Relaxed structures from a DFT study of interstitial S inside the layer in free-standing monolayer MoS2 (2H) under 2% biaxial compression

They can include metastable forms and reference structures, such as a clean host or a free molecule. Learned potentials proposed many of the starting structures, and made any amorphous part.

A slab (Mo36S73), relaxed in HSE06:
109
Lattice="18.5239 0 0 -9.262 16.0422 0 0 0 19" pbc="T T F"
S -0.001 2.077 7.741
S 9.262 12.013 7.695
S -5.916 12.325 7.743
S 5.918 12.324 7.741
S -7.319 15.377 7.693
S 7.32 15.378 7.694
S 3.197 1.907 7.973
S 15.327 1.907 7.974
S -1.576 4.56 8.022
S 1.576 4.56 8.021
S 7.663 9.641 7.975
S 10.862 9.641 7.975
S -4.555 9.718 8.022
S 4.555 9.719 8.022
S -2.978 12.448 8.022
S 2.979 12.448 8.022
S -4.465 15.178 7.973
S 4.466 15.178 7.974
S 6.231 1.811 8.122
S 12.294 1.811 8.123
S 4.669 4.49 8.107
S 13.855 4.49 8.108
S -3.081 7.13 8.088
S 3.082 7.13 8.088
S 6.162 7.075 8.108
S 9.262 7.062 8.124
S 12.363 7.075 8.108
S 0 7.159 8.072
S -1.515 9.784 8.072
S 1.516 9.784 8.072
S 0 12.467 8.088
S 9.263 14.256 8.142
S -1.492 15.161 8.107
S 1.493 15.161 8.107
S 9.262 1.794 8.166
S 7.732 4.445 8.166
S 10.792 4.445 8.167
Mo -0.001 0.263 9.147
Mo -7.488 13.232 9.148
Mo 7.489 13.232 9.148
Mo 3.21 0.067 9.462
Mo 15.314 0.068 9.463
Mo -1.54 2.716 9.491
Mo 1.539 2.716 9.49
Mo 9.262 10.549 9.464
Mo -6.133 10.672 9.492
Mo 6.134 10.672 9.491
Mo -4.593 13.339 9.491
Mo 4.594 13.338 9.491
Mo 0 5.366 9.611
Mo -3.068 10.68 9.612
Mo 3.068 10.68 9.611
Mo 4.648 2.703 9.652
Mo 7.725 2.674 9.735
Mo 10.799 2.674 9.736
Mo 13.877 2.704 9.653
Mo 6.176 5.343 9.715
Mo 9.262 5.336 9.736
Mo 12.348 5.343 9.715
Mo -3.094 5.361 9.656
Mo 3.094 5.361 9.655
Mo -4.62 8.003 9.656
Mo -1.539 8.02 9.658
Mo 1.539 8.02 9.658
Mo 4.62 8.003 9.655
Mo 7.698 7.986 9.654
Mo 10.826 7.986 9.654
Mo 0 10.686 9.658
Mo -1.525 13.362 9.655
Mo 1.526 13.362 9.655
Mo -3.05 16.036 9.653
Mo 0 16.04 9.714
Mo 3.05 16.036 9.653
S 9.263 12.544 10.715
S -7.778 15.113 10.713
S 7.779 15.113 10.714
S 0 1.714 10.994
S -6.23 12.506 10.994
S 6.232 12.506 10.994
S 3.036 1.756 11.107
S 15.489 1.756 11.108
S 7.712 9.856 11.109
S 10.812 9.855 11.109
S -4.676 15.114 11.107
S 4.676 15.114 11.108
S -1.525 4.411 11.156
S 1.526 4.411 11.156
S -3.078 7.131 11.235
S 0 7.112 11.22
S 3.078 7.131 11.235
S -4.658 9.836 11.157
S -1.555 9.807 11.22
S 1.556 9.807 11.22
S 4.658 9.836 11.156
S -3.132 12.479 11.156
S 0.001 12.463 11.235
S 3.133 12.479 11.156
S 6.144 1.761 11.252
S 9.262 1.768 11.307
S 12.38 1.761 11.253
S 4.605 4.451 11.255
S 7.709 4.458 11.307
S 10.815 4.458 11.307
S 13.919 4.451 11.256
S 6.163 7.148 11.256
S 12.361 7.149 11.256
S 9.262 7.161 11.253
S -1.557 15.126 11.255
S 1.557 15.126 11.256

A slab (Mo36S73, charge -1, net moment 1 μB), relaxed in r2SCAN+rVV10:
109
Lattice="18.6531 0 0 -9.3265 16.154 0 0 0 19" pbc="T T F"
S 7.774 15.257 6.915
S -0.003 1.794 6.951
S 3.109 1.794 6.956
S 6.218 1.795 6.957
S 9.327 1.795 6.957
S 12.436 1.795 6.956
S 15.548 1.793 6.951
S -1.554 4.484 6.959
S 1.553 4.487 6.958
S 4.664 4.487 6.957
S 7.773 4.487 6.956
S 10.882 4.487 6.957
S 13.993 4.488 6.958
S -3.108 7.181 6.96
S 0 7.181 6.96
S 3.108 7.181 6.959
S 6.219 7.18 6.957
S 9.327 7.18 6.957
S 12.438 7.18 6.959
S -4.661 9.871 6.96
S -1.554 9.872 6.96
S 1.553 9.871 6.96
S 4.663 9.874 6.958
S 7.773 9.872 6.956
S 10.883 9.874 6.958
S -6.219 12.566 6.959
S -3.107 12.563 6.96
S -0.001 12.563 6.96
S 3.112 12.566 6.959
S 6.218 12.567 6.951
S 9.328 12.567 6.951
S -7.774 15.254 6.951
S -4.663 15.254 6.958
S -1.554 15.254 6.959
S 1.556 15.254 6.958
S 4.667 15.255 6.951
Mo 3.11 0.002 8.532
Mo 6.218 -0.001 8.534
Mo 9.328 -0.001 8.534
Mo 12.435 0.003 8.532
Mo 1.557 2.691 8.532
Mo 4.663 2.692 8.533
Mo 7.773 2.693 8.534
Mo 10.882 2.692 8.533
Mo 13.988 2.692 8.532
Mo 17.099 2.688 8.532
Mo -3.106 5.385 8.536
Mo -0.002 5.385 8.536
Mo 3.109 5.384 8.534
Mo 6.219 5.384 8.534
Mo 9.327 5.384 8.534
Mo 12.437 5.385 8.534
Mo -4.662 8.077 8.537
Mo -1.554 8.078 8.538
Mo 1.554 8.077 8.537
Mo 4.664 8.077 8.534
Mo 7.773 8.077 8.533
Mo 10.882 8.077 8.534
Mo -6.216 10.771 8.536
Mo -3.107 10.768 8.538
Mo -0.001 10.768 8.538
Mo 3.108 10.771 8.536
Mo 6.221 10.767 8.533
Mo 9.326 10.767 8.532
Mo -4.664 13.459 8.536
Mo -1.554 13.461 8.537
Mo 1.556 13.459 8.536
Mo 4.668 13.464 8.532
Mo 7.773 13.488 8.526
Mo 10.878 13.464 8.532
Mo 6.241 16.14 8.526
Mo 9.306 16.141 8.526
S -0.001 1.789 10.111
S 3.109 1.794 10.109
S 6.217 1.796 10.112
S 9.328 1.796 10.112
S 12.436 1.795 10.109
S 15.546 1.789 10.111
S -1.554 4.479 10.112
S 1.553 4.484 10.111
S 4.664 4.485 10.112
S 7.773 4.487 10.111
S 10.881 4.486 10.112
S 13.992 4.485 10.111
S -3.108 7.179 10.115
S 0 7.179 10.115
S 3.11 7.179 10.112
S 6.22 7.18 10.112
S 9.326 7.18 10.112
S 12.436 7.179 10.112
S -4.663 9.872 10.115
S -1.554 9.872 10.116
S 1.555 9.872 10.115
S 4.666 9.875 10.111
S 7.773 9.872 10.109
S 10.88 9.874 10.111
S -6.224 12.568 10.112
S -3.108 12.564 10.115
S 0.001 12.564 10.115
S 3.117 12.568 10.112
S 6.223 12.568 10.112
S 9.323 12.568 10.111
S -7.777 15.258 10.112
S -4.666 15.256 10.111
S -1.554 15.257 10.112
S 1.558 15.256 10.111
S 4.67 15.258 10.111
S 7.774 15.257 10.132
S 7.776 15.258 12.085

A slab (Mo36S73, charge -1, net moment 1 μB), relaxed in HSE06:
109
Lattice="18.5239 0 0 -9.262 16.0422 0 0 0 19" pbc="T T F"
S 7.719 15.151 6.912
S -0.004 1.777 6.955
S 3.086 1.782 6.955
S 6.174 1.782 6.955
S 9.263 1.782 6.955
S 12.35 1.782 6.956
S 15.441 1.776 6.956
S -1.544 4.451 6.958
S 1.541 4.454 6.957
S 4.63 4.456 6.955
S 7.719 4.456 6.955
S 10.807 4.456 6.955
S 13.896 4.454 6.957
S -3.087 7.13 6.958
S -0.001 7.13 6.958
S 3.086 7.131 6.957
S 6.174 7.131 6.955
S 9.262 7.131 6.955
S 12.351 7.131 6.957
S -4.63 9.804 6.958
S -1.543 9.804 6.958
S 1.543 9.804 6.958
S 4.631 9.807 6.957
S 7.718 9.805 6.956
S 10.806 9.807 6.957
S -6.179 12.48 6.958
S -3.087 12.477 6.958
S 0 12.477 6.958
S 3.092 12.48 6.958
S 6.177 12.484 6.955
S 9.259 12.483 6.955
S -7.725 15.15 6.955
S -4.634 15.149 6.957
S -1.543 15.149 6.957
S 1.547 15.149 6.957
S 4.638 15.15 6.956
Mo 3.088 0.004 8.524
Mo 6.174 -0.001 8.524
Mo 9.263 -0.001 8.524
Mo 12.348 0.004 8.525
Mo 1.548 2.672 8.524
Mo 4.631 2.674 8.523
Mo 7.718 2.673 8.523
Mo 10.805 2.674 8.523
Mo 13.889 2.673 8.525
Mo 16.98 2.67 8.526
Mo -3.085 5.347 8.526
Mo -0.002 5.347 8.526
Mo 3.086 5.347 8.524
Mo 6.175 5.347 8.523
Mo 9.262 5.348 8.523
Mo 12.351 5.347 8.524
Mo -4.63 8.022 8.526
Mo -1.544 8.022 8.527
Mo 1.543 8.022 8.526
Mo 4.631 8.022 8.524
Mo 7.718 8.021 8.523
Mo 10.806 8.022 8.524
Mo -6.174 10.697 8.526
Mo -3.087 10.694 8.527
Mo 0 10.694 8.527
Mo 3.087 10.697 8.526
Mo 6.178 10.692 8.525
Mo 9.259 10.692 8.524
Mo -4.632 13.367 8.526
Mo -1.544 13.368 8.526
Mo 1.545 13.367 8.526
Mo 4.635 13.37 8.526
Mo 7.718 13.403 8.524
Mo 10.802 13.37 8.525
Mo 6.206 16.024 8.525
Mo 9.233 16.025 8.524
S -0.001 1.778 10.097
S 3.088 1.783 10.092
S 6.174 1.783 10.092
S 9.263 1.783 10.092
S 12.349 1.783 10.093
S 15.437 1.778 10.097
S -1.544 4.45 10.095
S 1.542 4.453 10.093
S 4.631 4.455 10.092
S 7.718 4.456 10.091
S 10.805 4.455 10.092
S 13.894 4.454 10.094
S -3.087 7.129 10.095
S 0 7.129 10.095
S 3.088 7.13 10.093
S 6.176 7.13 10.092
S 9.261 7.13 10.092
S 12.349 7.13 10.093
S -4.631 9.804 10.095
S -1.543 9.804 10.095
S 1.544 9.804 10.095
S 4.633 9.806 10.094
S 7.718 9.803 10.093
S 10.804 9.806 10.094
S -6.18 12.48 10.095
S -3.088 12.477 10.095
S 0.001 12.477 10.095
S 3.093 12.481 10.095
S 6.179 12.48 10.097
S 9.258 12.48 10.097
S -7.723 15.153 10.097
S -4.634 15.151 10.093
S -1.544 15.151 10.092
S 1.547 15.151 10.094
S 4.636 15.153 10.097
S 7.719 15.15 10.133
S 7.722 15.149 12.088

A slab (Mo36S73, charge -2), relaxed in r2SCAN+rVV10:
109
Lattice="18.6531 0 0 -9.3265 16.154 0 0 0 19" pbc="T T F"
S 5.857 12.357 7.436
S 4.548 9.757 7.781
S 2.951 12.522 7.782
S 3.059 7.125 7.908
S 6.233 7.166 7.906
S 1.453 9.815 7.867
S 7.849 9.885 7.892
S -0.074 12.549 7.911
S 1.55 15.276 7.908
S 4.71 15.316 7.89
S 6.222 1.796 7.997
S 9.344 1.812 7.963
S 12.472 1.816 7.973
S 15.582 1.786 8.047
S -1.564 4.467 8.033
S 1.541 4.47 8.012
S 4.663 4.474 7.971
S 7.797 4.493 7.962
S 10.905 4.5 7.988
S 14.001 4.485 8.014
S -0.05 7.141 7.966
S -3.134 7.166 8.009
S 9.364 7.2 7.972
S 12.441 7.189 8.015
S -1.615 9.849 7.968
S -4.686 9.875 8.038
S -3.133 12.562 8.018
S 9.49 12.562 7.998
S -1.567 15.262 7.974
S 7.853 15.397 7.988
S 0.033 1.824 8.077
S 3.105 1.779 8.064
S 10.895 9.908 8.051
S -6.18 12.579 8.09
S -4.679 15.258 8.068
S -7.784 15.246 8.205
Mo 7.408 13.252 8.965
Mo 6.097 10.744 9.271
Mo 4.58 13.371 9.27
Mo 4.624 8.05 9.444
Mo 3.04 10.729 9.377
Mo 1.511 13.441 9.446
Mo 9.345 0.002 9.52
Mo 7.793 2.704 9.547
Mo 10.899 2.692 9.549
Mo 3.109 5.397 9.543
Mo 6.229 5.399 9.517
Mo 9.336 5.4 9.548
Mo 1.526 8.06 9.494
Mo 7.761 8.1 9.489
Mo -0.029 10.753 9.496
Mo -1.545 13.455 9.547
Mo 3.124 16.132 9.489
Mo 6.247 0.01 9.586
Mo -1.531 2.714 9.648
Mo 1.578 2.739 9.645
Mo 4.687 2.714 9.583
Mo 14.005 2.695 9.589
Mo -0.005 5.392 9.586
Mo 12.443 5.387 9.586
Mo 15.539 5.387 9.6
Mo -1.569 8.069 9.561
Mo 10.892 8.086 9.589
Mo 13.99 8.07 9.602
Mo -3.106 10.761 9.591
Mo 9.327 10.828 9.589
Mo 6.271 16.119 9.582
Mo 3.164 0.033 9.687
Mo -6.188 10.777 9.655
Mo -4.612 13.459 9.653
Mo 0.008 0.197 9.785
Mo -7.603 13.373 9.798
S 8.877 14.105 10.338
S 6.192 12.55 10.795
S 4.633 9.892 10.943
S 3.112 12.527 10.943
S 1.562 9.876 11.036
S 7.641 9.931 11.015
S 4.652 15.114 11.014
S 12.442 1.74 11.114
S 6.261 1.821 11.146
S 9.349 1.786 11.113
S 4.689 4.537 11.122
S 7.776 4.511 11.112
S 10.874 4.483 11.136
S 0.01 7.205 11.128
S 3.108 7.216 11.076
S 6.195 7.223 11.054
S 9.283 7.211 11.113
S -1.526 9.866 11.13
S 0.032 12.544 11.079
S 1.581 15.215 11.055
S -1.499 15.255 11.126
S 15.535 1.762 11.181
S 3.169 1.866 11.214
S -1.559 4.528 11.192
S 13.985 4.481 11.174
S 1.584 4.563 11.173
S -3.1 7.183 11.168
S 12.429 7.175 11.175
S -4.63 9.845 11.197
S 10.85 9.873 11.186
S -3.028 12.551 11.179
S -4.574 15.276 11.217
S 0.041 1.973 11.312
S -6.046 12.51 11.32
S -7.613 15.354 11.357
S 9.584 12.393 11.564
S 7.772 15.552 11.555

A slab (Mo36S73, charge -2, net moment 4 μB), relaxed in r2SCAN+rVV10:
109
Lattice="18.6531 0 0 -9.3265 16.154 0 0 0 19" pbc="T T F"
S 5.959 12.41 7.48
S 9.31 1.793 7.829
S 12.448 1.812 7.829
S 7.763 4.476 7.834
S 10.887 4.494 7.829
S 14.009 4.501 7.847
S 3.079 7.134 7.834
S 6.216 7.158 7.811
S 9.347 7.184 7.827
S 12.448 7.194 7.845
S 1.504 9.839 7.804
S 4.603 9.792 7.755
S 7.826 9.873 7.81
S 3.014 12.548 7.753
S -0.045 12.557 7.825
S 1.537 15.264 7.811
S 4.7 15.306 7.833
S 6.191 1.778 7.895
S 15.584 1.817 7.936
S 1.544 4.446 7.935
S -1.541 4.468 7.91
S 4.642 4.45 7.878
S -0.02 7.147 7.861
S -3.102 7.177 7.86
S -4.67 9.887 7.905
S -1.585 9.865 7.858
S 10.916 9.895 7.925
S -3.135 12.575 7.917
S -1.591 15.259 7.862
S 3.074 1.752 8.006
S 9.471 12.548 7.984
S -6.208 12.594 8.025
S -4.71 15.251 7.997
S 7.836 15.399 8.014
S 0.027 1.768 8.056
S -7.83 15.221 8.243
Mo 7.482 13.292 9.012
Mo 6.159 10.729 9.287
Mo 3.078 10.751 9.34
Mo 4.602 13.421 9.292
Mo 12.426 0 9.388
Mo 7.777 2.694 9.428
Mo 10.876 2.691 9.4
Mo 13.977 2.729 9.433
Mo 6.216 5.38 9.414
Mo 9.322 5.385 9.401
Mo 12.441 5.394 9.416
Mo -4.653 8.063 9.449
Mo -1.552 8.075 9.44
Mo 1.542 8.066 9.412
Mo 4.641 8.053 9.378
Mo 7.769 8.076 9.386
Mo 10.898 8.058 9.433
Mo -0.012 10.762 9.408
Mo -1.538 13.467 9.45
Mo 1.524 13.452 9.376
Mo -0.008 16.152 9.41
Mo 15.514 0.045 9.529
Mo 4.671 2.698 9.504
Mo -3.11 5.397 9.453
Mo -0.01 5.396 9.487
Mo 3.113 5.392 9.46
Mo 9.331 10.723 9.505
Mo -6.165 10.761 9.546
Mo -3.095 10.755 9.476
Mo -3.089 16.152 9.496
Mo -1.543 2.743 9.561
Mo 1.563 2.729 9.592
Mo -4.613 13.449 9.573
Mo 3.162 0.026 9.653
Mo -0.038 0.175 9.822
Mo -7.618 13.324 9.789
S 8.907 14.085 10.616
S 6.2 12.549 10.816
S 4.647 9.873 10.915
S 3.1 12.545 10.918
S 9.34 1.793 10.989
S 12.416 1.787 10.979
S 4.69 4.524 11.037
S 7.78 4.499 10.989
S 10.874 4.486 10.976
S 13.971 4.506 11.016
S -3.098 7.183 11.03
S 0.006 7.211 11.029
S 3.114 7.211 10.997
S 6.211 7.192 10.967
S 9.309 7.172 10.982
S 12.436 7.162 11.016
S -1.522 9.863 11.022
S 1.565 9.878 10.964
S 7.677 9.856 10.962
S 0.032 12.552 10.993
S 1.558 15.242 10.964
S 4.598 15.182 10.959
S -1.505 15.259 11.037
S 6.266 1.815 11.053
S 15.471 1.868 11.078
S -1.581 4.565 11.088
S 1.575 4.575 11.092
S -4.609 9.813 11.072
S 10.9 9.791 11.072
S -3.014 12.539 11.081
S 3.165 1.872 11.162
S -6.008 12.47 11.245
S -4.557 15.259 11.15
S 0.013 2.008 11.266
S -7.587 15.342 11.351
S 9.659 12.146 11.498
S 7.556 15.771 11.52

A slab (Mo36S73, charge -2), relaxed in HSE06:
109
Lattice="18.5239 0 0 -9.262 16.0422 0 0 0 19" pbc="T T F"
S 7.72 15.15 6.827
S -0.007 1.756 6.936
S 3.087 1.781 6.922
S 6.174 1.78 6.917
S 9.263 1.78 6.917
S 12.35 1.782 6.922
S 15.443 1.755 6.937
S -1.543 4.44 6.925
S 1.538 4.449 6.92
S 13.9 4.449 6.92
S 4.629 4.456 6.917
S 7.719 4.456 6.918
S 10.808 4.456 6.917
S -3.086 7.127 6.92
S -0.001 7.127 6.92
S 3.086 7.131 6.919
S 6.174 7.132 6.917
S 9.264 7.132 6.918
S 12.352 7.131 6.919
S -4.632 9.805 6.92
S -1.543 9.803 6.919
S 1.546 9.805 6.92
S 4.634 9.812 6.92
S 7.719 9.804 6.922
S 10.804 9.812 6.92
S -6.188 12.485 6.925
S -3.089 12.477 6.92
S 0.003 12.477 6.92
S 3.102 12.485 6.925
S 6.195 12.496 6.937
S 9.243 12.496 6.937
S -4.64 15.148 6.92
S -1.543 15.148 6.919
S 1.553 15.148 6.92
S -7.744 15.158 6.937
S 4.658 15.159 6.937
Mo 3.094 0.011 8.493
Mo 12.343 0.012 8.493
Mo 1.557 2.673 8.493
Mo 4.633 2.674 8.486
Mo 7.719 2.672 8.485
Mo 10.804 2.674 8.486
Mo 13.879 2.673 8.494
Mo 16.981 2.665 8.498
Mo -3.083 5.345 8.491
Mo -0.003 5.345 8.491
Mo 3.084 5.347 8.487
Mo 6.174 5.348 8.485
Mo 9.264 5.348 8.485
Mo 12.354 5.347 8.487
Mo -4.629 8.021 8.488
Mo -1.543 8.021 8.488
Mo 1.543 8.021 8.488
Mo 4.63 8.024 8.487
Mo 7.719 8.019 8.487
Mo 10.808 8.024 8.487
Mo -6.174 10.699 8.491
Mo -3.086 10.694 8.488
Mo 0 10.694 8.488
Mo 3.088 10.699 8.491
Mo 6.182 10.683 8.494
Mo 9.256 10.683 8.494
Mo -4.635 13.366 8.491
Mo -1.543 13.367 8.487
Mo 1.548 13.366 8.491
Mo 4.638 13.372 8.498
Mo 10.799 13.372 8.498
Mo 7.719 13.468 8.508
Mo -3.089 16.039 8.486
Mo 0.003 16.039 8.486
Mo 6.263 15.991 8.509
Mo 9.177 15.993 8.508
S 0.001 1.773 10.07
S 3.093 1.785 10.059
S 6.175 1.782 10.055
S 9.262 1.782 10.055
S 12.344 1.785 10.059
S 15.436 1.772 10.07
S -1.543 4.447 10.062
S 1.541 4.454 10.06
S 4.631 4.456 10.055
S 7.719 4.456 10.051
S 10.806 4.456 10.055
S 13.896 4.454 10.061
S -3.086 7.129 10.057
S 0 7.129 10.057
S 3.087 7.13 10.054
S 6.175 7.129 10.055
S 9.263 7.129 10.055
S 12.35 7.13 10.054
S -4.63 9.804 10.057
S -1.543 9.803 10.056
S 1.544 9.804 10.057
S 4.632 9.807 10.06
S 7.719 9.797 10.06
S 10.806 9.806 10.061
S -6.182 12.481 10.062
S -3.087 12.476 10.057
S 0.001 12.476 10.057
S 3.096 12.482 10.062
S 6.184 12.481 10.07
S 9.254 12.481 10.07
S -4.634 15.149 10.06
S -1.543 15.15 10.054
S 1.547 15.149 10.06
S -7.726 15.156 10.07
S 4.639 15.157 10.07
S 7.719 15.151 10.192
S 7.722 15.151 12.173

A slab (Mo36S73), relaxed in r2SCAN+rVV10:
109
Lattice="18.6531 0 0 -9.3265 16.154 0 0 0 19" pbc="T T F"
S 0.002 1.807 6.979
S 3.109 1.795 6.989
S 6.218 1.794 6.988
S 9.327 1.794 6.989
S 12.437 1.794 6.989
S 15.544 1.806 6.98
S -1.554 4.488 6.992
S 1.555 4.491 6.99
S 4.663 4.487 6.988
S 7.772 4.487 6.988
S 10.882 4.487 6.989
S 13.99 4.49 6.99
S -3.108 7.18 6.992
S 0 7.18 6.992
S 3.108 7.18 6.991
S 6.217 7.179 6.988
S 9.327 7.179 6.988
S 12.436 7.18 6.99
S -4.662 9.871 6.991
S -1.554 9.872 6.992
S 1.554 9.872 6.992
S 4.66 9.87 6.99
S 7.772 9.872 6.988
S 10.884 9.87 6.989
S -6.216 12.563 6.991
S -3.108 12.563 6.991
S 0 12.564 6.992
S 3.108 12.564 6.993
S 6.208 12.557 6.979
S 9.336 12.557 6.978
S -7.76 15.252 6.978
S -4.66 15.255 6.989
S -1.554 15.255 6.991
S 1.552 15.255 6.99
S 4.653 15.252 6.98
S 7.773 15.257 7.002
Mo 0.024 0.013 8.554
Mo 6.219 0 8.566
Mo 9.326 0 8.567
Mo 15.523 0.013 8.555
Mo -1.554 2.689 8.565
Mo 1.553 2.695 8.565
Mo 4.664 2.692 8.565
Mo 7.772 2.692 8.565
Mo 10.881 2.692 8.565
Mo 13.993 2.695 8.565
Mo -3.11 5.385 8.568
Mo 0.001 5.385 8.568
Mo 3.11 5.385 8.566
Mo 6.218 5.384 8.565
Mo 9.327 5.384 8.565
Mo 12.435 5.385 8.566
Mo -4.663 8.077 8.568
Mo -1.554 8.077 8.569
Mo 1.554 8.077 8.569
Mo 4.663 8.076 8.566
Mo 7.772 8.076 8.564
Mo 10.881 8.076 8.566
Mo -6.217 10.768 8.567
Mo -3.109 10.769 8.569
Mo 0 10.769 8.569
Mo 3.109 10.769 8.568
Mo 6.214 10.77 8.564
Mo 9.33 10.769 8.563
Mo 7.772 13.435 8.554
Mo -7.774 13.463 8.563
Mo -4.662 13.462 8.567
Mo -1.554 13.461 8.568
Mo 1.554 13.462 8.569
Mo 4.666 13.463 8.565
Mo -6.216 16.151 8.564
Mo 3.108 16.151 8.565
S 0.004 1.794 10.142
S 3.11 1.795 10.141
S 6.218 1.796 10.142
S 9.327 1.795 10.142
S 12.436 1.795 10.141
S 15.542 1.794 10.142
S -1.554 4.484 10.143
S 1.556 4.488 10.144
S 4.664 4.487 10.142
S 7.772 4.487 10.141
S 10.88 4.486 10.142
S 13.989 4.488 10.144
S -3.109 7.179 10.145
S 0 7.18 10.146
S 3.11 7.179 10.144
S 6.219 7.179 10.142
S 9.326 7.179 10.142
S 12.435 7.179 10.143
S -4.664 9.872 10.145
S -1.555 9.872 10.145
S 1.555 9.872 10.146
S 4.664 9.871 10.143
S 7.772 9.871 10.14
S 10.881 9.87 10.143
S -6.22 12.566 10.142
S -3.109 12.564 10.145
S 0 12.564 10.146
S 3.112 12.566 10.144
S 6.221 12.562 10.141
S 9.324 12.562 10.14
S -7.771 15.259 10.141
S -4.662 15.257 10.143
S -1.554 15.257 10.144
S 1.554 15.257 10.144
S 4.664 15.259 10.142
S 7.774 15.255 10.096
S 7.77 15.251 12.022

A slab (Mo36S73), relaxed in HSE06:
109
Lattice="18.5239 0 0 -9.262 16.0422 0 0 0 19" pbc="T T F"
S 0.003 1.794 6.985
S 3.088 1.783 6.994
S 6.175 1.782 6.994
S 9.262 1.781 6.995
S 12.35 1.782 6.994
S 15.436 1.793 6.986
S -1.544 4.458 6.998
S 1.544 4.46 6.995
S 4.631 4.457 6.994
S 7.719 4.456 6.994
S 10.807 4.456 6.995
S 13.893 4.459 6.996
S -3.087 7.13 6.999
S 0 7.131 6.999
S 3.086 7.131 6.997
S 6.174 7.13 6.995
S 9.263 7.13 6.995
S 12.351 7.13 6.997
S -4.63 9.803 6.999
S -1.543 9.803 7
S 1.543 9.803 6.999
S 4.628 9.802 6.996
S 7.719 9.803 6.994
S 10.809 9.801 6.996
S -6.173 12.476 6.998
S -3.086 12.476 6.999
S 0 12.476 6.999
S 3.086 12.476 6.998
S 6.166 12.47 6.985
S 9.271 12.47 6.986
S -7.707 15.146 6.985
S -4.628 15.149 6.995
S -1.543 15.149 6.997
S 1.541 15.149 6.996
S 4.621 15.147 6.986
S 7.718 15.151 7.007
Mo 0.022 0.012 8.553
Mo 6.176 0 8.564
Mo 9.262 0 8.564
Mo 15.416 0.012 8.554
Mo -1.543 2.671 8.561
Mo 1.543 2.676 8.561
Mo 4.632 2.674 8.562
Mo 7.719 2.673 8.563
Mo 10.806 2.673 8.563
Mo 13.895 2.676 8.562
Mo -3.088 5.347 8.566
Mo 0.001 5.347 8.566
Mo 3.088 5.348 8.564
Mo 6.175 5.347 8.563
Mo 9.262 5.347 8.563
Mo 12.349 5.348 8.565
Mo -4.631 8.021 8.568
Mo -1.544 8.02 8.569
Mo 1.544 8.021 8.567
Mo 4.631 8.02 8.565
Mo 7.718 8.02 8.563
Mo 10.806 8.02 8.565
Mo -6.174 10.694 8.566
Mo -3.087 10.695 8.569
Mo 0 10.695 8.569
Mo 3.087 10.694 8.566
Mo 6.172 10.695 8.562
Mo 9.265 10.694 8.562
Mo 7.719 13.343 8.554
Mo -7.72 13.37 8.561
Mo -4.63 13.368 8.566
Mo -1.543 13.368 8.567
Mo 1.543 13.369 8.566
Mo 4.634 13.369 8.561
Mo -6.173 16.039 8.561
Mo 3.086 16.039 8.562
S 0.004 1.782 10.131
S 3.088 1.782 10.13
S 6.175 1.783 10.132
S 9.263 1.783 10.132
S 12.35 1.782 10.13
S 15.434 1.783 10.131
S -1.543 4.452 10.133
S 1.545 4.456 10.133
S 4.632 4.455 10.132
S 7.719 4.456 10.132
S 10.805 4.455 10.132
S 13.892 4.456 10.133
S -3.087 7.128 10.137
S 0 7.129 10.137
S 3.089 7.129 10.134
S 6.176 7.129 10.132
S 9.261 7.129 10.132
S 12.348 7.129 10.134
S -4.632 9.803 10.137
S -1.543 9.803 10.137
S 1.545 9.804 10.136
S 4.632 9.802 10.133
S 7.718 9.803 10.13
S 10.805 9.802 10.133
S -6.177 12.479 10.133
S -3.088 12.478 10.136
S 0.001 12.478 10.137
S 3.091 12.479 10.133
S 6.176 12.474 10.13
S 9.261 12.474 10.131
S -7.716 15.154 10.13
S -4.63 15.152 10.133
S -1.544 15.152 10.134
S 1.543 15.152 10.133
S 4.63 15.153 10.13
S 7.72 15.151 10.089
S 7.717 15.151 12.015
